Relaxed structures: amorphous Al68Hf19Ti13 oxide

A learned potential made each cell by melting and quenching, and DFT then relaxed it at 0 K.

A cell of the glass, with its volume free (Al26Hf7O63Ti5), relaxed in r2SCAN+rVV10:
101
Lattice="10.3643 0 0 0 10.3643 0 0 0 10.3643" pbc="T T T"
O 3.813 2.742 0.325
O 10.135 5.633 0.319
O 5.078 0.612 0.493
Hf 6.571 6.109 0.644
O 2.764 5.639 0.755
O 9.184 2.466 0.914
Al 4.01 4.38 0.977
Hf 4.945 9.071 1.022
Al 0.53 2.943 1.285
Al 3.204 1.148 1.385
O 7.987 10.198 1.576
O 5.523 4.774 1.761
O 3.171 9.771 1.821
O 9.774 7.674 1.947
O 7.958 5.239 1.984
Al 9.656 5.728 2.047
Al 8.351 1.442 2.127
O 1.517 1.714 2.137
O 6.733 7.645 2.188
O 0.536 4.383 2.314
Al 1.995 5.43 2.335
O 4.221 7.566 2.256
Ti 8.303 8.628 2.331
O 6.84 2.248 2.63
O 3.144 4.183 2.746
O 3.97 1.72 2.987
O 1.756 7.007 2.971
Al 2.723 8.499 2.967
O 5.525 9.757 3.005
Hf 6.711 4.205 3.317
O 1.187 9.395 3.433
O 9.458 1.075 3.456
Al 0.837 0.749 3.605
Ti 5.583 1.027 3.682
Al 2.864 2.826 3.85
O 9.883 6.163 3.77
Al 0.292 7.787 3.812
Ti 5.293 7.688 3.855
O 8.838 8.72 4.22
O 5.526 5.835 4.371
O 8.278 4.104 4.601
O 3.646 8.253 4.59
O 7.115 0.639 4.716
O 1.499 2.03 4.678
O 5.923 3.264 4.975
Al 8.847 0.402 5.087
Al 9.495 5.245 5.141
O 6.203 8.441 5.272
O 3.532 3.399 5.371
O 4.715 0.838 5.506
O 1.009 7.725 5.538
O 0.203 0.174 5.637
Al 4.553 4.884 5.57
O 3.022 5.855 5.797
Al 7.848 8.049 5.771
O 8.899 2.016 6.042
Al 7.493 3.132 6.001
O 0.404 4.361 5.967
O 8.634 6.505 6.004
Al 2.912 7.634 6.123
Ti 6.236 0.195 6.386
Hf 0.466 2.191 6.513
Al 4.69 2.493 6.538
Al 0.671 9.116 6.537
O 8.178 9.697 6.502
Al 1.948 4.814 6.713
O 6.454 1.896 6.992
O 4.897 4.238 7.218
O 7.411 4.449 7.18
O 2.347 9.027 7.185
O 2.029 3.212 7.442
O 4.191 7.234 7.582
O 7.208 7.557 7.627
Al 8.165 5.988 7.712
O 1.238 1.024 8.047
O 10.23 9.07 8.13
O 6.047 9.746 8.08
O 4.149 1.885 8.251
Al 5.589 8.044 8.26
O 1.852 5.524 8.361
O 9.781 6.165 8.352
O 9.608 3.362 8.545
Al 6.111 4.423 8.529
Hf 8.254 9.397 8.617
Ti 2.363 2.262 9.003
Hf 1.837 9.552 9.079
O 8.377 0.82 9.216
Al 0.255 4.715 9.164
O 7.348 5.516 9.326
Hf 3.136 6.654 9.412
Al 8.444 2.506 9.54
O 6.609 2.936 9.529
Al 5.17 1.911 9.729
O 3.595 8.7 9.714
O 4.827 5.212 9.759
Al 10.01 7.182 9.816
O 1.321 7.757 9.87
O 5.8 7.744 10.023
O 1.278 3.4 10.103
O 8.544 8.104 10.118
O 2.307 0.779 10.203

A cell of the glass, with its volume free (Al26Hf7O63Ti5), relaxed in r2SCAN+rVV10:
101
Lattice="10.4399 0 0 0 10.4399 0 0 0 10.4399" pbc="T T T"
O 2.022 1.16 0.19
O 4.62 7.957 0.423
Al 4.035 3.656 0.478
Al 5.645 6.537 0.542
O 7.327 0.815 0.649
Hf 6.208 9.492 0.761
O 2.235 3.818 0.91
Al 1.236 5.812 0.864
Ti 8.339 2.167 1.148
O 5.18 4.973 1.121
O 0.031 7.236 1.078
O 4.37 0.077 1.352
O 0.543 9.859 1.401
O 10.244 2.029 1.489
O 6.687 7.455 1.557
O 4.618 2.814 2.038
O 7.604 3.675 2.013
O 10.438 4.814 1.962
O 2.261 5.934 2.348
Al 0.087 8.447 2.349
Al 0.625 0.837 2.512
Al 3.865 1.302 2.494
Al 5.882 4.003 2.457
O 2.14 1.689 2.794
O 8.868 8.652 2.852
O 8.245 1.468 2.988
Hf 1.76 3.749 2.98
O 6.483 9.589 3.002
Al 7.466 7.603 3.063
Ti 9.153 4.532 3.194
O 7.944 5.89 3.294
Al 2.588 7.182 3.524
O 1.164 8.252 3.697
Ti 8.281 10.342 3.71
O 10.342 0.063 3.964
O 0.049 3.315 3.996
O 5.71 4.599 4.041
O 3.926 8.275 3.964
O 4.419 0.798 4.075
Al 5.105 9.579 4.188
O 3.121 3.585 4.417
O 6.963 7.635 4.742
O 9.751 5.507 4.96
O 2.696 6.271 4.977
O 8.114 3.656 5.12
Hf 6.873 5.549 5.239
Al 0.539 9.307 5.17
O 7.802 10.146 5.418
Ti 3.943 1.975 5.593
Al 9.935 3.853 5.744
O 2.285 1.362 5.777
Al 2.791 4.722 5.821
O 6.002 1.806 5.926
O 9.697 8.125 5.89
O 5.02 9.419 5.981
O 5.17 6.302 6.075
Hf 3.679 7.76 6.147
Al 7.87 8.437 6.061
O 1.235 3.995 6.233
O 1.868 8.707 6.318
Al 9.634 6.333 6.517
Ti 7.336 2.77 6.554
O 9.909 2.234 6.669
O 3.956 3.62 6.75
Al 1.248 2.313 6.794
O 7.908 6.74 6.929
O 10.432 10.186 6.89
O 6.505 4.29 7.134
O 9.366 4.661 7.35
O 2.9 5.788 7.323
Hf 5.94 0.117 7.478
O 4.197 1.267 7.479
Al 0.5 8.593 7.528
O 7.156 8.903 7.637
O 0.482 6.803 7.654
Al 9.433 0.899 7.752
O 7.687 1.299 7.796
Hf 4.927 5.498 7.903
O 4.222 7.65 8.117
O 1.889 2.618 8.4
Al 3.688 2.765 8.364
Al 1.656 5.841 8.534
Al 7.434 7.423 8.642
Al 9.31 4.77 9.089
O 10.3 0.982 9.296
O 3.939 4.399 9.256
O 6.178 6.32 9.291
O 0.095 8.818 9.258
O 8.791 6.41 9.423
O 5.322 10.163 9.392
O 2.622 9.555 9.546
O 0.62 4.853 9.634
Al 3.414 8.009 9.627
O 4.279 2.158 9.931
O 9.054 3.281 10.008
O 2.257 6.693 9.977
Al 3.731 0.475 10.144
O 7.827 8.614 10.082
Al 0.992 10.193 10.089
Hf 0.76 2.69 10.161
Al 9.426 7.839 10.226

A cell of the glass, with its volume free (Al26Hf7O63Ti5), relaxed in r2SCAN+rVV10:
101
Lattice="10.3549 0 0 0 10.3549 0 0 0 10.3549" pbc="T T T"
Al 9.461 2.137 0.106
O 7.416 6.026 0.087
Al 4.56 0.381 0.196
O 1.12 6.137 0.26
O 8.886 10.186 0.309
O 3.909 1.991 0.685
O 2.851 4.346 0.773
Al 5.977 6.813 0.842
Al 0.924 4.333 0.873
O 6.255 0.321 1.004
O 1.037 9.95 0.985
O 9.38 7.582 1.14
O 4.098 9.52 1.413
O 7.328 3.612 1.545
O 1.221 2.671 1.751
Al 0.542 6.904 1.841
O 9.153 1.683 1.884
Al 9.698 10.261 1.891
O 6.613 8.024 2.004
Al 2.925 2.276 2.115
O 5.242 5.711 2.063
Al 2.446 9.619 2.051
Al 3.649 5.015 2.203
O 0.329 5.167 2.355
O 1.82 8.016 2.518
Al 8.321 7.639 2.598
Hf 5.727 9.743 2.789
Al 7.63 2.601 2.924
O 2.9 0.731 3.013
O 7.923 5.946 3.043
Al 0.159 2.159 3.133
O 8.653 9.329 3.061
O 3.563 3.541 3.195
O 0.305 0.365 3.417
Al 6.345 5.34 3.441
O 6.46 1.35 3.525
O 2.822 5.852 3.534
O 9.946 7.197 3.57
O 9.188 3.273 3.759
O 4.212 8.516 3.765
Ti 9.52 5.156 3.85
O 6.618 3.751 4.124
Al 2.694 7.6 4.063
O 1.394 2.616 4.386
Al 2.321 4.273 4.374
Hf 10.115 8.993 4.63
O 6.299 9.383 4.708
O 0.68 4.977 4.884
O 5.965 6.322 4.869
O 1.786 9.237 4.907
Al 5.783 2.394 5.043
Hf 2.468 0.866 5.087
O 4.206 1.64 5.331
Hf 5.053 7.96 5.601
O 9.488 0.164 5.842
O 8.694 5.361 5.768
O 3.129 7.353 5.791
O 8.487 8.199 5.812
O 2.582 4.057 6.11
Hf 7.479 10.028 6.207
O 6.884 1.665 6.298
O 5.297 3.816 6.259
O 0.5 7.686 6.26
Hf 0.547 3.723 6.48
Hf 6.748 5.184 6.562
O 1.364 1.675 6.719
O 3.366 9.877 6.747
Al 2.066 8.487 6.845
Ti 9.32 6.866 6.85
O 9.408 2.569 7.206
Al 3.846 3.655 7.178
O 6.078 8.891 7.168
O 5.163 6.534 7.339
Ti 10.251 0.811 7.466
O 0.447 5.218 7.736
Al 7.755 2.269 7.799
O 7.606 6.647 7.768
O 8.216 0.366 8.038
O 0.942 9.648 7.98
Al 3.971 0.55 8.055
O 7.292 3.971 8.061
O 3.779 2.315 8.303
O 2.397 7.346 8.336
Al 6.249 7.642 8.411
O 3.472 4.72 8.589
Al 3.87 6.406 8.569
O 9.822 7.359 8.729
Al 0.967 6.436 8.901
O 5.489 0.376 8.986
O 0.272 1.331 9.358
O 3.062 0.012 9.495
O 7.273 8.494 9.602
Al 1.334 10.292 9.625
O 7.826 2.139 9.669
Ti 7.34 0.064 9.839
O 4.997 7.148 9.753
Al 3.878 3.407 9.862
Al 8.575 7.322 9.948
O 5.499 4.036 10.074
Ti 7.231 4.066 10.185
O 9.849 3.828 10.346

A cell of the glass, with its volume free (Al26Hf8O65Ti5), relaxed in r2SCAN+rVV10:
104
Lattice="10.4014 0 0 0 10.4014 0 0 0 10.4014" pbc="T T T"
O 6.652 7.878 0.028
O 1.831 0.783 0.393
Hf 3.138 9.576 0.354
Al 8.306 7.199 0.482
Al 0.246 1.692 0.644
O 9.017 2.821 0.684
O 4.231 0.974 0.861
Al 2.905 2.165 0.887
O 9.169 8.798 1.023
O 1.228 3.228 1.222
O 10.209 6.229 1.175
O 4.934 9.164 1.208
O 5.598 5.042 1.363
Al 4.114 6.117 1.386
Al 1.271 7.271 1.503
Ti 5.775 0.388 1.594
O 7.632 1.194 1.779
O 2.429 5.81 1.849
Al 6.178 7.96 1.804
O 2.429 8.553 2.022
O 7.561 6.82 2.142
Al 8.725 10.157 2.053
O 10.225 0.889 2.186
Al 8.363 2.798 2.438
O 8.683 4.61 2.548
O 3.266 2.486 2.609
Al 6.918 5.105 2.685
O 4.859 7.072 2.684
O 6.871 9.368 2.694
Hf 2.028 4.085 2.947
Al 9.725 6.024 3.001
O 6.782 3.279 3.21
O 0.468 7.601 3.165
O 5.048 0.557 3.477
O 9.067 9.86 3.73
Al 1.915 8.619 3.785
O 2.133 0.03 3.907
Al 3.451 1.25 3.867
O 0.484 4.95 3.907
O 9.005 2.29 4.059
O 3.669 4.742 4.098
Hf 0.169 0.784 4.217
O 1.22 2.554 4.173
O 6.428 5.685 4.314
Ti 4.642 6.379 4.505
O 8.973 6.644 4.532
Al 9.318 8.366 4.594
Hf 6.335 9.872 4.676
Al 7.33 2.808 4.882
O 3.114 7.748 4.862
O 0.45 9.07 5.243
Hf 10.373 3.609 5.392
Al 7.769 5.732 5.445
O 5.65 7.942 5.407
O 3.592 1.956 5.478
O 7.077 1.134 5.632
O 7.93 8.841 5.616
O 8.398 4.122 5.658
O 5.895 3.451 5.78
Ti 4.239 3.847 5.803
O 4.778 9.982 6.119
O 10.179 1.581 6.246
O 4.516 5.766 6.22
Ti 3.943 8.22 6.527
O 1.381 4.143 6.637
Al 6.898 8.116 6.882
Al 0.882 8.869 6.912
O 2.531 9.435 6.916
O 7.826 6.593 6.985
Hf 3.65 0.852 7.263
Al 6.978 0.937 7.418
O 0.492 7.236 7.487
O 3.813 3.39 7.565
O 1.846 1.508 7.905
O 3.088 7.018 7.859
O 6.995 9.625 7.869
O 5.434 1.59 8.005
Al 9.29 6.519 7.975
O 5.491 7.746 7.96
Ti 10.218 1.278 8.083
O 0.001 9.798 8.103
O 8.288 1.703 8.311
Hf 1.969 3.573 8.432
O 9.576 4.881 8.386
Al 4.562 6.475 8.73
Al 5.017 3.094 8.945
Al 1.664 6.898 8.857
O 5.391 4.942 8.963
O 4.177 9.758 9.01
O 0.312 2.71 9.33
O 9.086 7.653 9.282
Al 5.957 9.193 9.322
O 1.47 5.284 9.502
Al 9.954 9.146 9.81
O 3.482 3.114 9.928
O 6.503 2.931 10.044
O 9.575 0.535 10.07
O 1.286 8.197 10.116
O 6.648 0.204 10.242
Al 7.834 1.606 10.156
Hf 9.931 4.544 10.287
Al 6.515 4.672 10.29
O 3.898 6.971 10.289
O 8.048 5.433 10.37

A cell of the glass, with its volume free (Al26Hf7O63Ti5), relaxed in r2SCAN+rVV10:
101
Lattice="10.4613 0 0 0 10.4613 0 0 0 10.4613" pbc="T T T"
Al 8.124 2.114 0.085
Al 6.716 4.858 0.119
Al 8.271 7.966 0.053
O 7.474 6.433 0.226
Al 0.801 5.128 0.41
O 2.117 1.573 0.552
O 9.722 2.633 0.587
Al 4.341 8.893 0.972
O 4.514 1.584 1.129
Al 3.907 6.013 1.211
Al 1.212 0.049 1.347
O 2.003 6.254 1.377
O 7.262 1.579 1.478
O 2.759 9.528 1.48
O 9.892 5.503 1.599
O 1.308 3.836 1.848
O 7.253 4.485 1.76
O 8.575 7.945 1.833
O 0.505 8.96 1.943
O 3.943 4.444 2.05
Al 8.067 6.158 2.038
Al 2.037 7.989 2.002
Al 5.822 0.811 2.063
Hf 3.1 2.765 2.112
O 5.608 9.536 2.06
Al 10.378 2.729 2.223
O 4.165 7.449 2.269
O 0.687 1.187 2.754
Al 7.193 3.034 2.752
O 8.875 2.653 3.107
Hf 0.872 5.505 3.22
O 6.765 6.65 3.299
O 5.798 2.061 3.405
Hf 9.737 8.442 3.46
O 1.496 7.457 3.612
Al 5.382 8.016 3.609
O 8.854 10.241 3.925
O 9.646 6.34 4.05
O 3.185 2.507 4.118
O 0.312 3.634 4.146
O 7.33 4.067 4.348
O 3.878 9.125 4.273
Al 10.421 0.758 4.43
O 2.394 4.961 4.388
Al 6.32 5.588 4.749
Al 4.846 2.592 4.808
O 6.223 9.276 4.801
O 0.667 9.614 4.759
Ti 8.981 3.358 4.868
O 4.92 6.753 4.938
Ti 2.246 8.683 5.018
Al 1.816 3.242 5.144
O 5.021 4.247 5.402
O 8.824 8.245 5.416
Al 7.856 9.678 5.353
O 9.169 1.668 5.519
O 1.218 1.588 5.585
Al 9.167 6.571 5.806
Ti 4.712 9.942 5.835
O 4.968 1.233 5.916
Hf 3.506 5.676 5.905
O 7.429 6.077 6.131
O 2.398 7.312 6.087
O 9.435 4.635 6.157
O 2.82 9.939 6.376
O 2.03 4.181 6.695
Al 1.496 0.515 6.968
O 7.663 10.431 6.976
O 10.429 6.708 7.075
O 7.493 2.784 7.197
Al 8.85 1.489 7.319
Ti 7.767 4.693 7.388
O 5.181 9.059 7.496
O 10.326 0.119 7.68
O 10.191 2.732 7.819
Hf 0.396 4.691 7.884
O 3.785 6.215 7.971
O 6.056 4.705 8.082
Al 6.503 10.017 8.33
O 2.222 1.217 8.419
Al 6.1 2.795 8.387
Al 0.526 7.543 8.52
O 1.998 8.519 8.554
O 8.879 5.045 8.663
Ti 3.709 8.139 8.658
O 5.766 1.096 8.757
O 4.309 3.112 8.835
Al 4.482 4.876 8.836
O 8.651 1.18 9.154
Al 9.409 9.983 9.192
O 0.877 6.104 9.389
O 9.688 8.242 9.443
Hf 0.539 1.921 9.491
O 7.537 9.324 9.603
Hf 3.834 1.252 9.652
O 1.212 3.823 9.663
O 4.324 9.745 9.803
O 7.02 3.278 9.867
O 3.895 7.452 10.346
O 0.129 0.105 10.403
O 5.001 5.254 10.447

A cell of the glass, with its volume free (Al26Hf7O63Ti5), relaxed in r2SCAN+rVV10:
101
Lattice="10.3703 0 0 0 10.3703 0 0 0 10.3703" pbc="T T T"
O 3.524 4.149 0.008
O 1.144 7.482 0.01
O 9.848 9.456 0.129
Al 4.068 1.101 0.213
O 7.952 1.211 0.24
Hf 7.729 5.065 0.291
Al 8.169 9.873 0.382
Ti 1.828 2.982 0.511
Al 0.654 6.032 0.886
Al 9.503 2.056 1.118
O 6.125 4.252 1.117
O 9.254 6.257 1.166
O 3.954 7.855 1.307
O 6.758 6.698 1.377
O 3.219 2.256 1.493
O 8.504 3.484 1.452
Al 4.449 3.672 1.498
O 2.08 9.663 1.45
Al 0.35 9.631 1.693
O 4.715 0.205 1.75
O 7.91 9.156 1.946
O 0.619 3.083 1.998
Al 5.096 6.64 1.96
O 9.689 0.622 2.243
Al 8.242 7.421 2.161
Al 3.578 9.302 2.275
Al 7.007 3.278 2.422
O 4.132 5.18 2.447
O 1.485 5.964 2.432
O 10.223 8.242 2.728
O 5.344 2.699 2.787
O 7.48 1.639 3.287
Al 8.264 10.345 3.305
Hf 5.357 0.853 3.568
Ti 0.586 6.88 3.744
O 5.048 7.114 3.682
O 7.462 4.156 3.924
O 7.907 7.085 3.897
Hf 0.559 3.253 4.034
O 3.774 9.624 3.998
O 6.603 9.619 3.97
O 1.373 1.495 4.086
O 9.966 5.329 4.106
Hf 3.521 5.681 4.295
O 2.294 7.313 4.469
Al 8.261 5.526 4.818
Al 7.666 2.64 4.9
O 2.18 4.109 4.89
O 9.08 10.236 4.892
Hf 6.366 7.879 5.006
O 4.147 1.582 5.085
Al 2.496 0.847 5.193
O 9.387 2.762 5.359
O 4.538 4.445 5.487
O 10.276 7.746 5.481
Al 3.267 8.597 5.461
O 6.744 1.199 5.613
Al 0.105 9.478 5.689
O 1.848 9.643 5.7
O 6.76 6.088 5.886
O 4.152 7.126 6.081
Al 3.282 3.281 6.267
O 7.147 3.511 6.387
O 9.089 5.397 6.501
Al 5.211 1.129 6.602
Al 5.903 4.664 6.552
O 7.496 8.841 6.606
O 4.436 9.782 6.631
Ti 8.14 0.231 6.655
O 2.193 1.794 6.682
Al 10.134 6.739 6.895
O 10.061 10.366 7.171
O 4.701 2.632 7.322
Hf 8.868 3.582 7.461
O 1.153 6.212 7.669
O 2.914 4.202 7.78
Al 4.425 6.594 7.795
O 8.375 1.603 7.887
O 0.401 3.275 7.97
O 6.229 0.535 8.051
O 5.25 5.07 8.146
O 5.659 7.817 8.094
O 9.496 7.877 8.104
Hf 1.11 1.216 8.32
Ti 7.546 7.743 8.325
Al 5.172 9.494 8.286
Al 1.402 4.711 8.418
Al 4.273 3.537 8.852
O 1.621 9.572 8.887
O 7.784 6.127 8.977
O 3.351 7.222 8.985
Al 7.012 1.869 9.218
O 7.74 3.578 9.174
Al 0.253 8.52 9.249
O 2.724 1.807 9.448
O 7.322 8.995 9.549
O 4.149 9.857 9.672
O 5.32 2.225 9.886
Ti 2.841 8.448 10.083
O 0.352 1.841 10.192
O 0.985 4.682 10.164
